Relaxed crystal structures

Ag8Hg3Ge4MoTe8S8 (P1), relaxed in r2SCAN+rVV10:
{"group": "P1", "cell": {"a": 8.347, "b": 13.488, "c": 8.44, "alpha": 71.76, "beta": 90.09, "gamma": 71.83}, "sites": [["Ag", "1a", 0.8516, 0.245, 0.8293], ["Ag", "1a", 0.9164, 0.2387, 0.4331], ["Ag", "1a", 0.5629, 0.7441, 0.0878], ["Ag", "1a", 0.6532, 0.7521, 0.63], ["Ag", "1a", 0.3623, 0.2456, 0.3441], ["Ag", "1a", 0.4094, 0.2439, 0.9046], ["Ag", "1a", 0.1016, 0.7352, 0.5859], ["Ag", "1a", 0.1665, 0.7405, 0.1284], ["Mo", "1a", 0.266, -0.0058, 0.7404], ["Hg", "1a", 0.9672, 0.4945, 0.019], ["Hg", "1a", 0.7279, -0.0164, 0.2658], ["Hg", "1a", 0.4733, 0.4946, 0.5211], ["Ge", "1a", 0.1813, 0.0009, 0.265], ["Ge", "1a", 0.967, 0.503, 0.5138], ["Ge", "1a", 0.7384, -0.0109, 0.7874], ["Ge", "1a", 0.4817, 0.4802, 0.0278], ["Te", "1a", 0.691, 0.1199, 0.4685], ["Te", "1a", 0.7958, 0.3421, 0.0834], ["Te", "1a", 0.4376, 0.6229, 0.7265], ["Te", "1a", 0.5035, 0.8643, 0.3083], ["Te", "1a", 0.1908, 0.1157, 0.9294], ["Te", "1a", 0.2725, 0.3617, 0.5688], ["Te", "1a", 0.9136, 0.6391, 0.2013], ["Te", "1a", 0.0783, 0.8688, 0.7951], ["S", "1a", 0.2118, 0.1015, 0.4768], ["S", "1a", 0.8055, 0.3943, 0.5506], ["S", "1a", 0.9369, 0.6042, 0.6861], ["S", "1a", 0.537, 0.8845, 0.7994], ["S", "1a", 0.696, 0.1072, 0.9382], ["S", "1a", 0.3051, 0.3812, 0.0549], ["S", "1a", 0.4451, 0.5871, 0.1899], ["S", "1a", 0.0515, 0.8685, 0.2958]]}

Ag8Hg3Ge4OsTe8S8 (C2), relaxed in r2SCAN+rVV10:
{"group": "C2", "cell": {"a": 11.815, "b": 11.879, "c": 13.286, "beta": 115.47}, "sites": [["Ag", "4c", 0.1511, 0, 0.2506], ["Ag", "4c", 0.153, 0.234, 0.7467], ["Ag", "4c", 0.157, 0.7438, 0.7406], ["Ag", "4c", 0.1705, 0.4929, 0.2527], ["Hg", "2a", 0, 0.2671, 0], ["Hg", "2a", 0, 0.7636, 0], ["Hg", "2b", 0, 0.5141, 0.5], ["Ge", "4c", 0.2429, 0.2725, 0.5005], ["Ge", "4c", 0.2466, 0.5193, 0.9927], ["Os", "2b", 0, 0.9852, 0.5], ["Te", "4c", 0.0639, 0.1187, 0.3842], ["Te", "4c", 0.0655, 0.3895, 0.8549], ["Te", "4c", 0.0767, 0.6418, 0.3628], ["Te", "4c", 0.0789, 0.8903, 0.8667], ["S", "4c", 0.1652, 0.8795, 0.5962], ["S", "4c", 0.1834, 0.6173, 0.1035], ["S", "4c", 0.1842, 0.1217, 0.1121], ["S", "4c", 0.185, 0.372, 0.6156]]}

Ag8Hg4Ge3TaTe8S8 (C2), relaxed in r2SCAN+rVV10:
{"group": "C2", "cell": {"a": 11.945, "b": 12.019, "c": 13.199, "beta": 115.12}, "sites": [["Ag", "4c", 0.0808, 0, 0.2508], ["Ag", "4c", 0.088, 0.4955, 0.2549], ["Ag", "4c", 0.0957, 0.7506, 0.7551], ["Ag", "4c", 0.098, 0.2414, 0.755], ["Hg", "4c", 0.2458, 0.5248, 0.9956], ["Hg", "4c", 0.2484, 0.7793, 0.5], ["Ge", "2a", 0, 0.279, 0], ["Ge", "2a", 0, 0.7785, 0], ["Ge", "2b", 0, 0.0342, 0.5], ["Ta", "2b", 0, 0.5298, 0.5], ["Te", "4c", 0.1713, 0.6455, 0.1364], ["Te", "4c", 0.1733, 0.1492, 0.1392], ["Te", "4c", 0.1735, 0.9057, 0.6395], ["Te", "4c", 0.1794, 0.4029, 0.6412], ["S", "4c", 0.067, 0.6335, 0.3916], ["S", "4c", 0.0679, 0.132, 0.3929], ["S", "4c", 0.0682, 0.3746, 0.8909], ["S", "4c", 0.0701, 0.8776, 0.8953]]}

Ag8Hg3PtGe4Te8S8 (C2), relaxed in r2SCAN:
{"group": "C2", "cell": {"a": 11.955, "b": 12.013, "c": 13.2, "beta": 115.78}, "sites": [["Ag", "4c", 0.1448, 0, 0.7458], ["Ag", "4c", 0.1494, 0.7734, 0.2525], ["Ag", "4c", 0.1569, 0.5198, 0.738], ["Ag", "4c", 0.1737, 0.2525, 0.2537], ["Hg", "2a", 0, 0.0322, 0], ["Hg", "2a", 0, 0.5291, 0], ["Hg", "2b", 0, 0.2829, 0.5], ["Pt", "2b", 0, 0.76, 0.5], ["Ge", "4c", 0.2475, 0.2888, 0.9939], ["Ge", "4c", 0.2472, 0.5389, 0.4861], ["Te", "4c", 0.0669, 0.1586, 0.8572], ["Te", "4c", 0.0706, 0.4062, 0.3548], ["Te", "4c", 0.0766, 0.6609, 0.8658], ["Te", "4c", 0.0782, 0.8996, 0.3916], ["S", "4c", 0.1711, 0.6401, 0.5855], ["S", "4c", 0.1874, 0.1397, 0.6199], ["S", "4c", 0.1866, 0.3847, 0.1073], ["S", "4c", 0.1877, 0.8917, 0.1132]]}

Ag8Hg3RhGe4Te8S8 (P1), relaxed in r2SCAN:
{"group": "P1", "cell": {"a": 8.412, "b": 13.27, "c": 8.444, "alpha": 72.39, "beta": 90.21, "gamma": 72.48}, "sites": [["Ag", "1a", 0.8516, 0.245, 0.8293], ["Ag", "1a", 0.9205, 0.2458, 0.4016], ["Ag", "1a", 0.5754, 0.7532, 0.0571], ["Ag", "1a", 0.6416, 0.76, 0.6504], ["Ag", "1a", 0.3272, 0.2387, 0.3368], ["Ag", "1a", 0.3792, 0.2452, 0.897], ["Ag", "1a", 0.0796, 0.7539, 0.5994], ["Ag", "1a", 0.1481, 0.7533, 0.1234], ["Rh", "1a", 0.2463, 0.0026, 0.7286], ["Hg", "1a", 0.9734, 0.4989, 0.0056], ["Hg", "1a", 0.7242, -0.0013, 0.2555], ["Hg", "1a", 0.4772, 0.4994, 0.501], ["Ge", "1a", 0.2161, -0.0093, 0.2628], ["Ge", "1a", 0.9645, 0.5055, 0.5103], ["Ge", "1a", 0.7149, 0.0068, 0.762], ["Ge", "1a", 0.4682, 0.4927, 0.0138], ["Te", "1a", 0.6683, 0.1405, 0.454], ["Te", "1a", 0.7785, 0.3566, 0.0662], ["Te", "1a", 0.4197, 0.6322, 0.7107], ["Te", "1a", 0.5245, 0.857, 0.3099], ["Te", "1a", 0.1786, 0.1082, 0.9423], ["Te", "1a", 0.268, 0.3657, 0.5582], ["Te", "1a", 0.9116, 0.6411, 0.1999], ["Te", "1a", 0.0383, 0.891, 0.7981], ["S", "1a", 0.1901, 0.0887, 0.4456], ["S", "1a", 0.8065, 0.3921, 0.5464], ["S", "1a", 0.9254, 0.6126, 0.6783], ["S", "1a", 0.5292, 0.9095, 0.7872], ["S", "1a", 0.6751, 0.1155, 0.9261], ["S", "1a", 0.3003, 0.3849, 0.0529], ["S", "1a", 0.432, 0.6056, 0.1717], ["S", "1a", 0.0525, 0.8812, 0.3025]]}

Ag8Hg3Ge4OsTe8S8 (P1), relaxed in r2SCANh:
{"group": "P1", "cell": {"a": 8.402, "b": 13.334, "c": 8.425, "alpha": 72.53, "beta": 90.31, "gamma": 72.52}, "sites": [["Ag", "1a", 0.8516, 0.245, 0.8293], ["Ag", "1a", 0.9154, 0.2457, 0.4069], ["Ag", "1a", 0.5779, 0.7511, 0.0683], ["Ag", "1a", 0.6459, 0.7572, 0.6475], ["Ag", "1a", 0.3338, 0.2409, 0.3375], ["Ag", "1a", 0.3847, 0.2454, 0.8991], ["Ag", "1a", 0.0849, 0.7524, 0.5971], ["Ag", "1a", 0.1532, 0.752, 0.1297], ["Os", "1a", 0.2518, 0.0015, 0.7284], ["Hg", "1a", 0.9733, 0.5007, 0.0038], ["Hg", "1a", 0.7297, -0.0006, 0.2518], ["Hg", "1a", 0.4772, 0.5012, 0.503], ["Ge", "1a", 0.2171, -0.0048, 0.2621], ["Ge", "1a", 0.9683, 0.5041, 0.511], ["Ge", "1a", 0.7201, 0.0012, 0.7657], ["Ge", "1a", 0.4733, 0.4906, 0.0169], ["Te", "1a", 0.6724, 0.1352, 0.4577], ["Te", "1a", 0.7829, 0.3566, 0.0675], ["Te", "1a", 0.4247, 0.6294, 0.716], ["Te", "1a", 0.5259, 0.8614, 0.3102], ["Te", "1a", 0.1825, 0.1095, 0.9346], ["Te", "1a", 0.2709, 0.3672, 0.5597], ["Te", "1a", 0.9168, 0.6389, 0.2025], ["Te", "1a", 0.0529, 0.8874, 0.8], ["S", "1a", 0.1936, 0.0916, 0.4563], ["S", "1a", 0.8071, 0.3947, 0.5475], ["S", "1a", 0.931, 0.611, 0.6777], ["S", "1a", 0.5234, 0.9044, 0.7908], ["S", "1a", 0.6793, 0.1131, 0.9254], ["S", "1a", 0.3033, 0.3863, 0.0531], ["S", "1a", 0.4368, 0.6021, 0.1752], ["S", "1a", 0.0569, 0.8834, 0.3029]]}

Ag8Hg3AuGe4Te8S8 (P1), relaxed in r2SCAN+rVV10:
{"group": "P1", "cell": {"a": 8.241, "b": 13.225, "c": 8.482, "alpha": 72.1, "beta": 89.46, "gamma": 72.89}, "sites": [["Ag", "1a", 0.8516, 0.245, 0.8293], ["Ag", "1a", 0.9469, 0.2462, 0.3958], ["Ag", "1a", 0.6119, 0.7456, 0.078], ["Ag", "1a", 0.6904, 0.7556, 0.6393], ["Ag", "1a", 0.3433, 0.2413, 0.3305], ["Ag", "1a", 0.4309, 0.2488, 0.8959], ["Ag", "1a", 0.1106, 0.7449, 0.5769], ["Ag", "1a", 0.1973, 0.7597, 0.1258], ["Au", "1a", 0.2738, -0.0313, 0.8366], ["Hg", "1a", 1.0024, 0.4988, 0.0359], ["Hg", "1a", 0.7586, -0.0093, 0.2986], ["Hg", "1a", 0.5036, 0.4968, 0.5377], ["Ge", "1a", 0.2409, 0.0034, 0.2754], ["Ge", "1a", 0.9946, 0.4992, 0.5261], ["Ge", "1a", 0.7425, -0.0002, 0.7782], ["Ge", "1a", 0.4957, 0.4968, 0.0299], ["Te", "1a", 0.6882, 0.1416, 0.4746], ["Te", "1a", 0.8032, 0.3581, 0.068], ["Te", "1a", 0.4469, 0.6388, 0.7279], ["Te", "1a", 0.5465, 0.8603, 0.314], ["Te", "1a", 0.1911, 0.1328, 0.9664], ["Te", "1a", 0.3005, 0.359, 0.5655], ["Te", "1a", 0.9506, 0.642, 0.2238], ["Te", "1a", 0.0513, 0.8645, 0.8055], ["S", "1a", 0.2156, 0.091, 0.4603], ["S", "1a", 0.8305, 0.3873, 0.5511], ["S", "1a", 0.9639, 0.6007, 0.6973], ["S", "1a", 0.5757, 0.8896, 0.8013], ["S", "1a", 0.7089, 0.1002, 0.9518], ["S", "1a", 0.3291, 0.3864, 0.0561], ["S", "1a", 0.4663, 0.5996, 0.1992], ["S", "1a", 0.0809, 0.888, 0.3001]]}

Ag8Hg3PdGe4Te8S8 (C2), relaxed in r2SCAN+rVV10:
{"group": "C2", "cell": {"a": 11.88, "b": 11.92, "c": 13.1, "beta": 115.72}, "sites": [["Ag", "4c", 0.1484, 0, 0.7458], ["Ag", "4c", 0.15, 0.7735, 0.2521], ["Ag", "4c", 0.1599, 0.5154, 0.7369], ["Ag", "4c", 0.1737, 0.2543, 0.2517], ["Hg", "2a", 0, 0.0412, 0], ["Hg", "2a", 0, 0.538, 0], ["Hg", "2b", 0, 0.2891, 0.5], ["Pd", "2b", 0, 0.7627, 0.5], ["Ge", "4c", 0.2483, 0.292, 0.9946], ["Ge", "4c", 0.2498, 0.0421, 0.511], ["Te", "4c", 0.0686, 0.1619, 0.8549], ["Te", "4c", 0.0728, 0.4099, 0.3546], ["Te", "4c", 0.0767, 0.9027, 0.3881], ["Te", "4c", 0.0781, 0.6623, 0.8625], ["S", "4c", 0.1742, 0.6412, 0.5891], ["S", "4c", 0.1828, 0.3882, 0.1056], ["S", "4c", 0.183, 0.8941, 0.111], ["S", "4c", 0.1845, 0.1431, 0.6183]]}

Ag8Hg3Ge4RuTe8S8 (C2), relaxed in r2SCAN+rVV10:
{"group": "C2", "cell": {"a": 11.747, "b": 11.819, "c": 13.288, "beta": 115.08}, "sites": [["Ag", "4c", 0.1509, 0, 0.7461], ["Ag", "4c", 0.1532, 0.7727, 0.2517], ["Ag", "4c", 0.1594, 0.5145, 0.7405], ["Ag", "4c", 0.1742, 0.2581, 0.2519], ["Hg", "2a", 0, 0.0409, 0], ["Hg", "2a", 0, 0.5365, 0], ["Hg", "2b", 0, 0.2853, 0.5], ["Ge", "4c", 0.2468, 0.0403, 0.5068], ["Ge", "4c", 0.2474, 0.2906, 0.9937], ["Ru", "2b", 0, 0.7544, 0.5], ["Te", "4c", 0.0677, 0.1609, 0.8549], ["Te", "4c", 0.0699, 0.8932, 0.3869], ["Te", "4c", 0.0743, 0.4096, 0.3587], ["Te", "4c", 0.078, 0.6624, 0.8647], ["S", "4c", 0.1698, 0.6437, 0.5932], ["S", "4c", 0.182, 0.388, 0.1039], ["S", "4c", 0.1826, 0.8935, 0.1105], ["S", "4c", 0.1844, 0.1418, 0.6165]]}

Ag8Hg3Ge4WTe8S8 (P1), relaxed in r2SCAN+rVV10:
{"group": "P1", "cell": {"a": 8.441, "b": 13.527, "c": 8.45, "alpha": 70.98, "beta": 89.5, "gamma": 71.26}, "sites": [["Ag", "1a", 0.8516, 0.245, 0.8293], ["Ag", "1a", 0.8947, 0.2409, 0.4372], ["Ag", "1a", 0.5543, 0.743, 0.096], ["Ag", "1a", 0.6474, 0.7443, 0.625], ["Ag", "1a", 0.3712, 0.2434, 0.3503], ["Ag", "1a", 0.3994, 0.244, 0.9053], ["Ag", "1a", 0.0981, 0.7357, 0.5824], ["Ag", "1a", 0.1642, 0.7345, 0.1302], ["W", "1a", 0.2533, -0.0069, 0.744], ["Hg", "1a", 0.962, 0.4917, 0.025], ["Hg", "1a", 0.7209, -0.0128, 0.2685], ["Hg", "1a", 0.4671, 0.4922, 0.5258], ["Ge", "1a", 0.1698, -0.0021, 0.2728], ["Ge", "1a", 0.9621, 0.505, 0.5136], ["Ge", "1a", 0.7279, -0.0176, 0.8125], ["Ge", "1a", 0.4768, 0.4778, 0.0297], ["Te", "1a", 0.6896, 0.1121, 0.4852], ["Te", "1a", 0.7913, 0.341, 0.0851], ["Te", "1a", 0.4294, 0.6219, 0.7266], ["Te", "1a", 0.4976, 0.8674, 0.3068], ["Te", "1a", 0.1863, 0.1115, 0.9372], ["Te", "1a", 0.2657, 0.362, 0.5692], ["Te", "1a", 0.9055, 0.6408, 0.1972], ["Te", "1a", 0.0677, 0.8704, 0.7957], ["S", "1a", 0.1997, 0.1108, 0.4874], ["S", "1a", 0.8003, 0.3981, 0.5521], ["S", "1a", 0.9348, 0.6042, 0.687], ["S", "1a", 0.5139, 0.8785, 0.795], ["S", "1a", 0.691, 0.1124, 0.9424], ["S", "1a", 0.3013, 0.3797, 0.0594], ["S", "1a", 0.442, 0.5837, 0.1918], ["S", "1a", 0.0449, 0.8667, 0.2889]]}

Ag8Hg4Ge3NbTe8S8 (C2), relaxed in r2SCAN+rVV10:
{"group": "C2", "cell": {"a": 11.918, "b": 11.973, "c": 13.235, "beta": 114.98}, "sites": [["Ag", "4c", 0.0806, 0, 0.2511], ["Ag", "4c", 0.0872, 0.4969, 0.2557], ["Ag", "4c", 0.0943, 0.7515, 0.7549], ["Ag", "4c", 0.0987, 0.2418, 0.7549], ["Hg", "4c", 0.2451, 0.5267, 0.9938], ["Hg", "4c", 0.2482, 0.781, 0.4983], ["Ge", "2a", 0, 0.2805, 0], ["Ge", "2a", 0, 0.7797, 0], ["Ge", "2b", 0, 0.0348, 0.5], ["Nb", "2b", 0, 0.5324, 0.5], ["Te", "4c", 0.1707, 0.6458, 0.1355], ["Te", "4c", 0.1729, 0.151, 0.1398], ["Te", "4c", 0.1739, 0.906, 0.6389], ["Te", "4c", 0.1801, 0.4035, 0.642], ["S", "4c", 0.0679, 0.133, 0.393], ["S", "4c", 0.0682, 0.3755, 0.8905], ["S", "4c", 0.0692, 0.6365, 0.391], ["S", "4c", 0.071, 0.8789, 0.8962]]}
